Relaxed point defects in Cu4SiP8 (I41/a)

Each is one defect in a periodic cell, named by the atoms that it adds and removes. Nearby atoms may have rearranged, and its site needn't be the most stable one. Unless it was free, the lattice is the bulk crystal's, which may come from another functional.

One interstitial P atom (Cu24P49Si6, charge +3), loosely relaxed in r2SCAN:
79
Lattice="6.0918 -6.0918 -8.5502 -6.0918 -6.0918 -8.5502 6.0918 6.0918 -8.5502" pbc="T T T"
Cu 6.276 -5.472 -21.709
P 3.315 -7.232 -20.792
P 4.725 -4.104 -20.643
Cu 2.467 -2.952 -20.319
Cu 2.368 -8.959 -19.647
P 4.185 -5.783 -19.361
Si 6.113 -3.052 -19.23
P 2.753 -4.873 -17.936
P 9.4 -1.184 -17.877
Cu 3.822 -8.27 -17.822
P 1.366 -7.999 -17.801
P 7.168 -4.462 -17.836
P 5.008 -1.698 -17.799
Cu 3.594 -3.186 -16.693
Cu 8.543 -2.94 -16.716
P 1.883 -6.322 -16.495
P 10.366 0.241 -16.469
Si 0.028 -9.149 -16.404
P 1.385 -2.037 -16.419
Cu 6.308 -5.424 -15.961
Cu 5.972 -0.612 -15.965
Cu 0.139 -5.506 -15.301
Cu -0.063 -0.605 -15.301
P 1.14 -10.501 -14.986
P -1.036 -7.745 -14.988
P 3.313 -7.204 -15.028
P 8.967 1.152 -15.03
P 4.701 -4.113 -14.907
P 7.512 -1.993 -14.905
P 4.252 0.178 -14.722
Cu 2.411 -2.898 -14.538
Cu 2.499 -8.985 -13.911
P 7.974 -0.258 -13.665
P 4.202 -5.787 -13.597
P 4.656 1.98 -13.573
P 1.047 -4.461 -13.471
Si 6.09 -3.039 -13.507
P -1.083 -1.665 -13.502
P 3.316 -1.228 -13.326
Cu -0.14 -6.706 -13.149
Cu 6.234 0.607 -12.51
P 2.751 -4.895 -12.194
P 1.423 -8.068 -12.07
P 7.154 -4.465 -12.119
Si 0.024 -3.023 -12.079
P 5.024 -1.669 -12.071
P -1.923 -5.933 -12.015
P 1.866 -0.291 -11.944
Cu 3.624 2.884 -11.725
Cu 3.65 -3.213 -11.017
P -1.677 -4.053 -10.885
P 1.874 -6.37 -10.795
P 7.144 1.645 -10.665
P -2.772 -7.348 -10.55
P 1.373 -1.975 -10.634
P 4.979 4.429 -10.636
P 2.781 1.15 -10.542
Cu 6.187 -5.541 -10.349
Cu 5.948 -0.539 -10.327
Cu 0.099 -5.626 -9.6
Cu -0.198 -0.539 -9.63
Si 6.045 3.009 -9.25
P -4.288 -6.466 -9.203
P 4.703 -4.149 -9.207
P 4.218 0.249 -9.121
Cu 2.488 -2.935 -8.871
P -1.535 -4.241 -8.663
P 1.179 -4.507 -7.763
P 4.668 1.945 -7.839
P -3.346 -5.204 -7.691
P 3.343 -1.203 -7.699
P -0.939 -1.366 -7.63
Si 0.021 -3.093 -6.424
P 1.896 -0.309 -6.28
Cu 3.625 2.879 -6.011
Cu 3.692 -3.183 -5.349
P 1.386 -2.004 -4.999
P 2.75 1.14 -4.865
Cu -0.182 -0.664 -3.938

One interstitial P atom (Cu24P49Si6, charge -1), loosely relaxed in r2SCAN:
79
Lattice="6.0918 -6.0918 -8.5502 -6.0918 -6.0918 -8.5502 6.0918 6.0918 -8.5502" pbc="T T T"
Cu 6.051 -5.578 -21.616
P 3.312 -7.29 -20.742
P 4.563 -4.142 -20.575
Cu 2.423 -2.958 -20.312
Cu 2.409 -8.988 -19.562
P 4.199 -5.846 -19.316
Si 6.111 -3.07 -19.317
P 2.728 -4.971 -17.93
P 7.177 -4.425 -17.865
P 5.044 -1.716 -17.881
P 9.443 -1.167 -17.943
P 1.378 -8.088 -17.703
Cu 3.648 -3.248 -16.803
Cu 8.543 -2.888 -16.801
P 1.866 -6.37 -16.464
P 1.444 -2.139 -16.539
P 10.35 0.226 -16.48
Si -0.056 -9.07 -16.256
Cu 6.204 -0.721 -16.148
Cu 6.226 -5.418 -16.029
Cu -0.212 -0.871 -15.4
Cu 0.142 -5.476 -15.313
P 3.408 -7.204 -15.092
P 8.899 1.15 -15.067
P -1.186 -7.624 -14.976
P 4.69 -4.058 -14.932
P 7.597 -2.035 -14.887
P 4.549 0.148 -14.922
P 1.535 0.446 -14.907
Cu 2.469 -2.889 -14.617
P 0.803 -9.861 -14.381
Cu 2.726 -8.865 -13.845
P 4.266 -5.768 -13.674
P 4.723 1.954 -13.669
P 3.138 -0.95 -13.621
P 7.988 -0.294 -13.645
P 1.106 -4.428 -13.497
Si 6.071 -2.987 -13.521
P -1.106 -1.729 -13.482
Cu -0.148 -6.638 -13.15
Cu 6.189 0.51 -12.517
P 2.803 -4.907 -12.22
P 4.917 -1.589 -12.213
P 1.433 -8.004 -12.12
P 7.153 -4.421 -12.138
Si 0.006 -3.081 -12.068
P -1.889 -5.827 -11.991
P 1.791 -0.315 -11.945
Cu 3.726 2.81 -11.709
Cu 3.69 -3.171 -11.061
P 1.902 -6.344 -10.788
P -1.424 -4.139 -10.69
P 1.402 -2.011 -10.659
P 7.152 1.567 -10.715
P 5.028 4.433 -10.694
P -2.738 -7.345 -10.628
P 2.752 1.133 -10.595
Cu 6.32 -5.46 -10.277
Cu 5.922 -0.688 -10.339
Cu 0.161 -5.476 -9.649
Cu -0.12 -0.567 -9.618
Si 6.09 2.978 -9.344
P -4.137 -6.466 -9.207
P 4.749 -4.128 -9.166
P 4.207 0.252 -9.17
Cu 2.534 -2.924 -8.893
Cu -2.525 -3.203 -8.849
P -1.064 -1.665 -7.87
P 4.7 1.953 -7.904
P -3.043 -5.155 -7.831
P 1.151 -4.449 -7.837
P 3.251 -1.111 -7.734
Si 0.036 -3.043 -6.457
P 1.817 -0.228 -6.288
Cu 3.625 2.87 -6.082
Cu 3.572 -3.147 -5.377
P 1.383 -1.956 -5.031
P 2.758 1.177 -4.863
Cu -0.13 -0.552 -3.908

One interstitial P atom (Cu24P49Si6, charge -3), loosely relaxed in r2SCAN:
79
Lattice="6.0918 -6.0918 -8.5502 -6.0918 -6.0918 -8.5502 6.0918 6.0918 -8.5502" pbc="T T T"
Cu 6.179 -5.41 -21.779
P 3.302 -7.256 -20.782
P 4.663 -4.116 -20.623
Cu 2.54 -2.944 -20.366
Cu 2.507 -8.981 -19.582
P 4.252 -5.859 -19.355
Si 6.151 -3.01 -19.301
P 2.826 -4.922 -17.927
P 7.095 -4.528 -17.904
P 1.441 -8 -17.799
P 5.053 -1.687 -17.84
P 9.375 -1.389 -17.837
Cu 3.689 -3.214 -16.725
Cu 8.329 -3.055 -16.685
Si -0.012 -9.13 -16.517
P 1.91 -6.337 -16.501
P 1.504 -2.035 -16.435
P 10.226 -0.56 -16.088
Cu 6.279 -5.42 -15.968
Cu 5.899 -0.663 -15.958
Cu 0.142 -5.567 -15.327
Cu 0.11 -0.625 -15.282
P 1.055 -10.5 -15.062
P -1.104 -7.776 -15.055
P 3.299 -7.256 -15.053
P 4.718 -4.115 -14.871
P 4.174 0.295 -14.851
P 7.468 -1.956 -14.816
Cu 2.487 -2.917 -14.564
Cu 2.32 -8.953 -13.894
P 7.999 -0.164 -13.656
P 4.167 -5.811 -13.611
P 1.064 -4.446 -13.525
P -1.081 -1.672 -13.486
P 4.619 1.966 -13.497
Si 6.078 -3.015 -13.441
P 3.28 -1.112 -13.438
Cu -0.122 -6.736 -13.156
Cu 6.238 0.61 -12.484
P 2.774 -4.78 -12.232
P 5.008 -1.464 -12.193
P 7.21 -4.424 -12.052
Si -0.016 -3.048 -12.109
P 1.823 -0.146 -12.065
P 1.479 -7.947 -11.996
P -1.861 -5.831 -12.007
Cu 3.556 2.965 -11.757
Cu 3.653 -2.957 -11.13
P 1.444 -1.907 -10.868
P -1.394 -4.14 -10.716
P 7.214 1.644 -10.659
P -2.724 -7.3 -10.576
P 2.757 1.201 -10.567
P 5.011 4.38 -10.603
P 2.121 -5.986 -10.45
Cu 6.306 -5.782 -10.415
Cu 5.959 -0.517 -10.295
P 5.109 -4.055 -9.664
Cu 0.07 -5.524 -9.58
Cu -0.09 -0.652 -9.552
P -4.168 -6.43 -9.167
Si 6.126 2.997 -9.232
P 3.098 -4.295 -9.123
P 4.195 0.274 -9.128
Cu -2.441 -3.186 -8.884
Cu 1.819 -2.488 -8.743
P -3.333 -4.915 -7.758
P -1.087 -1.685 -7.766
P 4.72 1.927 -7.815
P 3.237 -1.118 -7.699
P 0.792 -4.577 -7.641
P 2.904 -4.942 -6.98
Si -0.071 -3.069 -6.316
P 1.857 -0.249 -6.227
Cu 3.588 2.963 -6.083
Cu 3.698 -3.348 -5.5
P 1.407 -2.005 -5.004
P 2.767 1.203 -4.841
Cu -0.282 -0.793 -3.998

One interstitial P atom (Cu24P49Si6, charge +2, atomic moments summing to 0.7 μB), loosely relaxed in r2SCAN:
79
Lattice="6.0918 -6.0918 -8.5502 -6.0918 -6.0918 -8.5502 6.0918 6.0918 -8.5502" pbc="T T T"
Cu 6.284 -5.455 -21.714
P 3.304 -7.204 -20.797
P 4.725 -4.108 -20.646
Cu 2.469 -2.956 -20.315
Cu 2.362 -8.946 -19.673
P 4.199 -5.785 -19.357
Si 6.121 -3.065 -19.234
P 2.761 -4.869 -17.934
P 9.422 -1.168 -17.884
Cu 3.773 -8.283 -17.762
P 1.381 -7.97 -17.787
P 7.175 -4.442 -17.809
P 5.02 -1.713 -17.809
Cu 3.592 -3.178 -16.687
Cu 8.568 -2.915 -16.735
P 1.879 -6.294 -16.477
P 10.377 0.263 -16.474
Si 0.041 -9.139 -16.407
P 1.384 -2.042 -16.407
Cu 6.259 -5.473 -15.973
Cu 5.955 -0.715 -15.89
Cu 0.144 -5.471 -15.294
Cu -0.071 -0.609 -15.293
P 1.156 -10.507 -15.005
P -1.032 -7.743 -14.989
P 3.308 -7.205 -15.025
P 8.963 1.174 -15.045
P 4.697 -4.107 -14.899
P 7.55 -2.012 -14.877
P 4.249 0.197 -14.745
Cu 2.42 -2.902 -14.526
Cu 2.53 -9.014 -13.92
P 7.976 -0.241 -13.676
P 4.188 -5.782 -13.593
P 4.663 1.99 -13.587
P 1.031 -4.447 -13.45
Si 6.087 -3.035 -13.506
P -1.096 -1.669 -13.5
P 3.31 -1.208 -13.335
Cu -0.137 -6.712 -13.156
Cu 6.243 0.632 -12.511
P 2.74 -4.89 -12.186
P 1.43 -8.08 -12.08
P 7.148 -4.463 -12.127
Si -0.012 -3.023 -12.054
P 5.014 -1.663 -12.076
P -1.921 -5.941 -12.022
P 1.855 -0.294 -11.94
Cu 3.622 2.875 -11.717
Cu 3.644 -3.204 -11.018
P -1.791 -4.025 -10.924
P 1.889 -6.384 -10.8
P 7.148 1.642 -10.661
P -2.768 -7.354 -10.555
P 1.362 -1.973 -10.627
P 4.99 4.421 -10.641
P 2.765 1.149 -10.535
Cu 6.21 -5.538 -10.35
Cu 5.951 -0.528 -10.337
Cu -0.206 -0.565 -9.626
Cu 0.182 -5.757 -9.489
P -4.288 -6.485 -9.201
P 4.72 -4.136 -9.221
Si 6.053 3.009 -9.247
P 4.217 0.257 -9.122
Cu 2.496 -2.916 -8.867
P -1.538 -4.333 -8.796
P 1.187 -4.484 -7.775
P 4.666 1.953 -7.841
P -3.328 -5.186 -7.749
P 3.349 -1.188 -7.698
P -0.952 -1.367 -7.607
Si 0.031 -3.073 -6.427
P 1.887 -0.296 -6.283
Cu 3.61 2.874 -6.008
Cu 3.692 -3.168 -5.347
P 1.39 -1.993 -5.004
P 2.753 1.125 -4.866
Cu -0.193 -0.662 -3.935

Cu in place of one Si atom (Cu25P48Si5, charge +1), relaxed in r2SCAN:
78
Lattice="6.0918 -6.0918 -8.5502 -6.0918 -6.0918 -8.5502 6.0918 6.0918 -8.5502" pbc="T T T"
Cu 6.292 -5.45 -21.716
P 3.344 -7.267 -20.791
P 4.699 -4.129 -20.627
Cu 2.458 -2.886 -20.262
Cu 2.522 -8.999 -19.595
P 4.219 -5.828 -19.35
Si 6.081 -3.051 -19.216
P 2.753 -4.948 -17.929
P 9.406 -1.171 -17.934
P 1.4 -8.148 -17.819
P 7.155 -4.45 -17.814
P 5.004 -1.659 -17.812
Cu 3.619 -3.219 -16.768
Cu 8.534 -2.891 -16.767
P 1.849 -6.446 -16.565
P 10.312 0.332 -16.571
Cu -0.03 -9.176 -16.379
P 1.389 -1.96 -16.412
Cu 6.2 -5.494 -16.014
Cu 5.968 -0.608 -16.019
Cu 0.14 -5.569 -15.336
Cu -0.154 -0.537 -15.338
P 3.311 -7.28 -15.08
P 8.858 1.172 -15.079
P 1.131 -10.483 -14.971
P -1.138 -7.798 -14.984
P 4.665 -4.113 -14.921
P 7.498 -1.992 -14.918
P 4.258 0.247 -14.815
Cu 2.466 -2.894 -14.603
Cu 2.489 -8.997 -13.864
P 4.197 -5.817 -13.648
P 1.071 -4.457 -13.568
P -1.091 -1.645 -13.567
P 7.971 -0.287 -13.646
Si 6.078 -3.05 -13.531
P 4.7 1.944 -13.52
P 3.329 -1.177 -13.416
Cu -0.23 -6.744 -13.167
Cu 6.246 0.557 -12.448
P 2.728 -4.933 -12.247
Si -0.01 -3.052 -12.181
P 1.366 -8.066 -12.085
P 7.154 -4.433 -12.117
P 5 -1.668 -12.119
P -1.916 -5.831 -11.997
P 1.889 -0.27 -11.998
Cu 3.624 2.866 -11.707
Cu 3.539 -3.198 -11.057
P 1.857 -6.372 -10.802
P -1.386 -4.123 -10.755
P 1.372 -1.982 -10.76
P 7.174 1.654 -10.668
P 4.992 4.417 -10.666
P -2.775 -7.25 -10.536
P 2.753 1.145 -10.535
Cu 6.221 -5.457 -10.276
Cu 5.937 -0.64 -10.283
Cu 0.153 -5.466 -9.62
Cu -0.165 -0.637 -9.617
P 4.635 -4.056 -9.283
Si 6.085 3.037 -9.259
P -4.218 -6.337 -9.108
P 4.194 0.234 -9.106
Cu -2.389 -3.239 -8.879
Cu 2.364 -2.868 -8.883
P 4.69 1.947 -7.859
P 1.054 -4.45 -7.772
P -1.071 -1.662 -7.775
P -3.289 -4.925 -7.657
P 3.266 -1.183 -7.66
Si -0.006 -3.053 -6.354
P 1.817 -0.261 -6.261
Cu 3.605 2.884 -6.057
Cu 3.606 -3.203 -5.323
P 1.374 -1.955 -4.964
P 2.737 1.172 -4.862
Cu -0.177 -0.571 -3.892

Cu in place of one Si atom (Cu25P48Si5, charge +3), relaxed in r2SCAN:
78
Lattice="6.0918 -6.0918 -8.5502 -6.0918 -6.0918 -8.5502 6.0918 6.0918 -8.5502" pbc="T T T"
Cu 6.291 -5.458 -21.733
P 3.342 -7.262 -20.788
P 4.706 -4.126 -20.625
Cu 2.455 -2.897 -20.28
Cu 2.51 -9 -19.612
P 4.214 -5.822 -19.348
Si 6.079 -3.05 -19.206
P 2.765 -4.925 -17.936
P 9.405 -1.188 -17.934
P 1.401 -8.119 -17.833
P 7.148 -4.443 -17.803
P 5.005 -1.658 -17.807
Cu 3.62 -3.208 -16.752
Cu 8.532 -2.895 -16.752
P 1.859 -6.408 -16.568
P 10.311 0.296 -16.56
Cu -0.017 -9.135 -16.417
P 1.392 -1.965 -16.412
Cu 6.207 -5.5 -16.007
Cu 5.943 -0.605 -16.008
Cu 0.17 -5.515 -15.328
Cu -0.174 -0.59 -15.325
P 3.297 -7.287 -15.095
P 8.868 1.177 -15.092
P 1.078 -10.498 -14.996
P -1.098 -7.779 -14.985
P 4.664 -4.119 -14.925
P 7.486 -1.988 -14.927
P 4.232 0.251 -14.811
Cu 2.453 -2.904 -14.603
Cu 2.469 -9.016 -13.879
P 4.187 -5.822 -13.659
P 7.981 -0.288 -13.66
P 1.07 -4.45 -13.525
Si 6.076 -3.052 -13.535
P -1.085 -1.66 -13.535
P 4.7 1.95 -13.525
P 3.321 -1.181 -13.404
Cu -0.227 -6.722 -13.179
Cu 6.261 0.569 -12.467
P 2.736 -4.944 -12.23
P 1.356 -8.071 -12.084
P 7.148 -4.428 -12.115
Si -0.008 -3.052 -12.138
P 5.001 -1.679 -12.116
P -1.914 -5.827 -11.991
P 1.886 -0.265 -11.994
Cu 3.622 2.884 -11.73
Cu 3.567 -3.204 -11.055
P 1.865 -6.385 -10.796
P -1.376 -4.14 -10.72
P 1.367 -1.962 -10.726
P 7.17 1.651 -10.657
P 5.003 4.423 -10.653
P -2.769 -7.271 -10.534
P 2.743 1.175 -10.528
Cu 6.227 -5.5 -10.294
Cu 5.93 -0.616 -10.287
Cu 0.159 -5.494 -9.614
Cu -0.172 -0.618 -9.613
P 4.668 -4.095 -9.277
Si 6.086 3.035 -9.253
P -4.216 -6.349 -9.118
P 4.189 0.245 -9.115
Cu -2.412 -3.221 -8.885
Cu 2.391 -2.886 -8.879
P 4.688 1.95 -7.858
P 1.059 -4.455 -7.783
P -1.077 -1.658 -7.784
P -3.308 -4.912 -7.672
P 3.285 -1.193 -7.663
Si -0.007 -3.055 -6.371
P 1.828 -0.264 -6.263
Cu 3.611 2.886 -6.057
Cu 3.61 -3.191 -5.327
P 1.376 -1.966 -4.976
P 2.737 1.176 -4.85
Cu -0.187 -0.588 -3.917

Cu in place of one Si atom (Cu25P48Si5, charge -1), relaxed in r2SCAN:
78
Lattice="6.0918 -6.0918 -8.5502 -6.0918 -6.0918 -8.5502 6.0918 6.0918 -8.5502" pbc="T T T"
Cu 6.3 -5.43 -21.733
P 3.355 -7.262 -20.82
P 4.695 -4.119 -20.644
Cu 2.416 -2.861 -20.239
Cu 2.558 -8.992 -19.631
P 4.224 -5.819 -19.366
Si 6.092 -3.043 -19.246
P 1.433 -8.156 -17.87
P 2.766 -4.952 -17.927
P 9.419 -1.138 -17.927
P 7.172 -4.436 -17.831
P 5.01 -1.65 -17.834
Cu 3.634 -3.212 -16.774
Cu 8.548 -2.875 -16.774
P 1.861 -6.469 -16.584
Cu 0 -9.135 -16.412
P 1.398 -1.941 -16.405
Cu 6.22 -5.491 -16.036
Cu 5.959 -0.599 -16.036
Cu 0.149 -5.607 -15.359
Cu -0.146 -0.485 -15.358
P 3.327 -7.274 -15.093
P 8.858 1.183 -15.093
P 1.138 -10.404 -14.961
P -1.142 -7.87 -14.96
P 4.685 -4.109 -14.924
P 7.495 -1.982 -14.925
P 4.249 0.26 -14.84
Cu 2.477 -2.895 -14.604
Cu 2.547 -8.989 -13.841
P 4.209 -5.819 -13.666
P 7.979 -0.272 -13.667
P 1.071 -4.475 -13.581
P -1.071 -1.619 -13.583
Si 6.089 -3.043 -13.522
P 4.711 1.958 -13.548
P 3.336 -1.165 -13.421
Cu -0.21 -6.747 -13.184
Cu 6.262 0.582 -12.458
P 2.74 -4.921 -12.27
Si 0 -3.048 -12.195
P 1.396 -8.059 -12.097
P 7.177 -4.432 -12.115
P 5.003 -1.652 -12.115
P -1.886 -5.83 -12.012
P 1.879 -0.259 -12.011
Cu 3.674 2.864 -11.69
Cu 3.529 -3.186 -11.079
P 1.872 -6.362 -10.816
P -1.382 -4.116 -10.77
P 1.381 -1.978 -10.773
P 5.015 4.438 -10.651
P 7.169 1.652 -10.649
P -2.776 -7.231 -10.548
P 2.772 1.144 -10.549
Cu 6.216 -5.459 -10.295
Cu 5.964 -0.627 -10.292
Cu 0.162 -5.469 -9.643
Cu -0.16 -0.626 -9.644
P 4.657 -4.024 -9.318
Si 6.092 3.046 -9.239
P -4.225 -6.317 -9.11
P 4.217 0.228 -9.108
Cu -2.396 -3.218 -8.9
Cu 2.394 -2.874 -8.9
P 4.235 -5.712 -8.033
P 4.696 1.943 -7.853
P 1.066 -4.44 -7.804
P -1.067 -1.654 -7.805
P -3.302 -4.893 -7.665
P 3.299 -1.198 -7.664
Si 0.001 -3.046 -6.394
P 1.838 -0.259 -6.29
Cu 3.613 2.895 -6.055
Cu 3.542 -3.194 -5.29
P 1.382 -1.957 -4.998
P 2.75 1.169 -4.871
Cu -0.167 -0.582 -3.908

Cu in place of one Si atom (Cu25P48Si5, charge -3), relaxed in r2SCAN:
78
Lattice="6.0918 -6.0918 -8.5502 -6.0918 -6.0918 -8.5502 6.0918 6.0918 -8.5502" pbc="T T T"
Cu 6.29 -5.501 -21.718
P 3.334 -7.277 -20.799
P 4.702 -4.134 -20.656
Cu 2.459 -2.868 -20.299
Cu 2.469 -8.942 -19.591
P 4.208 -5.815 -19.363
Si 6.082 -3.051 -19.25
P 2.778 -4.904 -17.927
P 9.387 -1.202 -17.926
P 1.387 -8.097 -17.781
P 7.154 -4.45 -17.834
P 5.01 -1.652 -17.834
Cu 3.629 -3.185 -16.743
Cu 8.531 -2.919 -16.743
P 1.845 -6.397 -16.584
P 10.321 0.29 -16.582
Cu -0.014 -9.141 -16.396
P 1.388 -1.97 -16.412
Cu 6.216 -5.49 -16.016
Cu 5.946 -0.612 -16.013
Cu 0.143 -5.528 -15.338
Cu -0.158 -0.576 -15.332
P 3.284 -7.266 -15.096
P 8.88 1.159 -15.098
P 1.035 -10.524 -14.984
P -1.059 -7.762 -14.982
P 4.679 -4.12 -14.914
P 7.483 -1.986 -14.915
P 4.225 0.241 -14.836
Cu 2.443 -2.894 -14.58
Cu 2.439 -9.018 -13.902
P 4.191 -5.833 -13.657
P 7.978 -0.275 -13.658
P 4.703 1.94 -13.555
P 1.051 -4.458 -13.526
Si 6.081 -3.052 -13.506
P -1.074 -1.659 -13.532
P 3.322 -1.176 -13.394
Cu -0.222 -6.686 -13.169
Cu 6.269 0.587 -12.461
P 2.74 -4.924 -12.249
P 1.368 -8.061 -12.109
P 7.17 -4.426 -12.088
Si -0.01 -3.055 -12.107
P 4.99 -1.677 -12.092
P -1.882 -5.811 -11.966
P 1.853 -0.294 -11.968
Cu 3.617 2.856 -11.747
Cu 3.601 -3.255 -11.043
P 1.867 -6.383 -10.811
P -1.411 -4.111 -10.693
P 1.389 -1.995 -10.694
P 7.187 1.671 -10.667
P 4.979 4.405 -10.664
P 2.759 1.144 -10.552
P -2.78 -7.248 -10.549
Cu 6.216 -5.484 -10.299
Cu 5.944 -0.623 -10.3
Cu 0.158 -5.496 -9.623
Cu -0.179 -0.614 -9.623
Si 6.084 3.038 -9.255
P 4.683 -4.102 -9.23
P -4.229 -6.344 -9.112
P 4.204 0.239 -9.113
Cu -2.494 -3.205 -8.874
Cu 2.476 -2.902 -8.875
P 4.684 1.956 -7.863
P 1.082 -4.444 -7.803
P -1.102 -1.665 -7.802
P -3.362 -4.913 -7.629
P 3.34 -1.192 -7.627
Si -0.01 -3.056 -6.401
P 1.838 -0.26 -6.285
Cu 3.624 2.871 -6.029
Cu 3.638 -3.186 -5.355
P 1.364 -1.958 -5.003
P 2.741 1.159 -4.844
Cu -0.198 -0.608 -3.909

Cu in place of one Si atom (Cu25P48Si5, charge +2, atomic moments summing to 0.7 μB), relaxed in r2SCAN:
78
Lattice="6.0918 -6.0918 -8.5502 -6.0918 -6.0918 -8.5502 6.0918 6.0918 -8.5502" pbc="T T T"
Cu 6.293 -5.449 -21.725
P 3.342 -7.262 -20.79
P 4.703 -4.128 -20.628
Cu 2.455 -2.89 -20.265
Cu 2.521 -9.002 -19.605
P 4.22 -5.825 -19.349
Si 6.08 -3.052 -19.212
P 2.759 -4.939 -17.932
P 9.402 -1.178 -17.935
P 1.409 -8.134 -17.826
P 7.152 -4.448 -17.809
P 5.005 -1.661 -17.808
Cu 3.622 -3.216 -16.762
Cu 8.531 -2.893 -16.762
P 1.855 -6.429 -16.563
P 10.308 0.317 -16.567
Cu -0.022 -9.161 -16.406
P 1.389 -1.962 -16.408
Cu 6.203 -5.5 -16.013
Cu 5.96 -0.604 -16.017
Cu 0.146 -5.558 -15.332
Cu -0.162 -0.549 -15.336
P 3.308 -7.285 -15.085
P 8.861 1.179 -15.082
P 1.112 -10.485 -14.983
P -1.123 -7.796 -14.989
P 4.668 -4.117 -14.922
P 7.493 -1.988 -14.921
P 4.249 0.249 -14.813
Cu 2.467 -2.9 -14.605
Cu 2.489 -9.007 -13.864
P 4.193 -5.82 -13.651
P 7.974 -0.285 -13.651
P 1.071 -4.455 -13.556
P -1.091 -1.647 -13.556
Si 6.079 -3.051 -13.533
P 4.701 1.945 -13.52
P 3.328 -1.181 -13.411
Cu -0.23 -6.746 -13.172
Cu 6.249 0.557 -12.448
P 2.729 -4.938 -12.242
Si -0.009 -3.051 -12.172
P 1.362 -8.07 -12.084
P 7.151 -4.433 -12.118
P 5.003 -1.673 -12.119
P -1.915 -5.834 -12
P 1.889 -0.266 -12.001
Cu 3.623 2.872 -11.712
Cu 3.541 -3.197 -11.059
P 1.856 -6.377 -10.801
P 1.369 -1.975 -10.753
P -1.38 -4.131 -10.75
P 7.172 1.653 -10.661
P 4.994 4.417 -10.659
P -2.771 -7.26 -10.531
P 2.748 1.156 -10.531
Cu 6.227 -5.467 -10.274
Cu 5.932 -0.634 -10.28
Cu 0.154 -5.472 -9.618
Cu -0.166 -0.633 -9.617
P 4.64 -4.07 -9.282
Si 6.085 3.036 -9.254
P -4.216 -6.343 -9.11
P 4.191 0.239 -9.108
Cu -2.387 -3.236 -8.884
Cu 2.367 -2.872 -8.883
P 4.688 1.947 -7.856
P 1.054 -4.451 -7.775
P -1.071 -1.662 -7.778
P -3.291 -4.919 -7.664
P 3.27 -1.188 -7.664
Si -0.007 -3.054 -6.358
P 1.822 -0.262 -6.261
Cu 3.603 2.89 -6.059
Cu 3.597 -3.189 -5.319
P 1.372 -1.957 -4.965
P 2.739 1.174 -4.859
Cu -0.18 -0.572 -3.892

Cu in place of one Si atom (Cu25P48Si5, charge -2, atomic moments summing to 0.7 μB), relaxed in r2SCAN:
78
Lattice="6.0918 -6.0918 -8.5502 -6.0918 -6.0918 -8.5502 6.0918 6.0918 -8.5502" pbc="T T T"
Cu 6.305 -5.456 -21.73
P 3.351 -7.265 -20.816
P 4.705 -4.124 -20.659
Cu 2.43 -2.857 -20.262
Cu 2.531 -8.973 -19.618
P 4.223 -5.812 -19.372
Si 6.09 -3.043 -19.255
P 2.776 -4.932 -17.931
P 9.408 -1.16 -17.931
P 1.414 -8.123 -17.842
P 7.168 -4.435 -17.836
P 5.014 -1.651 -17.838
Cu 3.642 -3.202 -16.767
Cu 8.54 -2.887 -16.767
P 1.855 -6.435 -16.587
P 10.332 0.344 -16.588
Cu -0.001 -9.136 -16.407
P 1.398 -1.951 -16.411
Cu 6.219 -5.489 -16.035
Cu 5.961 -0.599 -16.035
Cu 0.144 -5.574 -15.352
Cu -0.143 -0.518 -15.352
P 3.312 -7.267 -15.1
P 8.873 1.177 -15.102
P 1.104 -10.457 -14.975
P -1.106 -7.813 -14.976
P 4.688 -4.11 -14.921
P 7.495 -1.978 -14.923
P 4.245 0.255 -14.844
Cu 2.473 -2.894 -14.601
Cu 2.512 -9 -13.869
P 4.204 -5.822 -13.666
P 7.984 -0.268 -13.667
P 1.067 -4.464 -13.565
P -1.067 -1.631 -13.568
P 4.71 1.956 -13.557
Si 6.091 -3.043 -13.517
P 3.336 -1.166 -13.415
Cu -0.217 -6.721 -13.18
Cu 6.267 0.588 -12.465
P 2.744 -4.916 -12.266
Si 0.001 -3.046 -12.165
P 1.384 -8.056 -12.11
P 7.179 -4.428 -12.109
P 5.002 -1.657 -12.11
P -1.879 -5.817 -11.995
P 1.872 -0.272 -11.996
Cu 3.659 2.857 -11.712
Cu 3.559 -3.206 -11.067
P 1.874 -6.368 -10.822
P -1.393 -4.105 -10.744
P 1.394 -1.986 -10.745
P 7.18 1.663 -10.658
P 5.004 4.426 -10.659
P -2.773 -7.234 -10.551
P 2.769 1.145 -10.552
Cu 6.224 -5.471 -10.301
Cu 5.957 -0.616 -10.3
Cu 0.166 -5.469 -9.644
Cu -0.165 -0.624 -9.644
P 4.677 -4.06 -9.292
Si 6.092 3.045 -9.247
P -4.22 -6.327 -9.114
P 4.214 0.238 -9.113
Cu -2.431 -3.207 -8.892
Cu 2.431 -2.884 -8.891
P 4.695 1.951 -7.859
P 1.076 -4.44 -7.808
P -1.076 -1.653 -7.808
P -3.32 -4.899 -7.656
P 3.317 -1.19 -7.656
Si 0 -3.046 -6.403
P 1.841 -0.254 -6.294
Cu 3.618 2.893 -6.052
Cu 3.578 -3.18 -5.319
P 1.382 -1.955 -5.009
P 2.751 1.169 -4.865
Cu -0.174 -0.59 -3.914
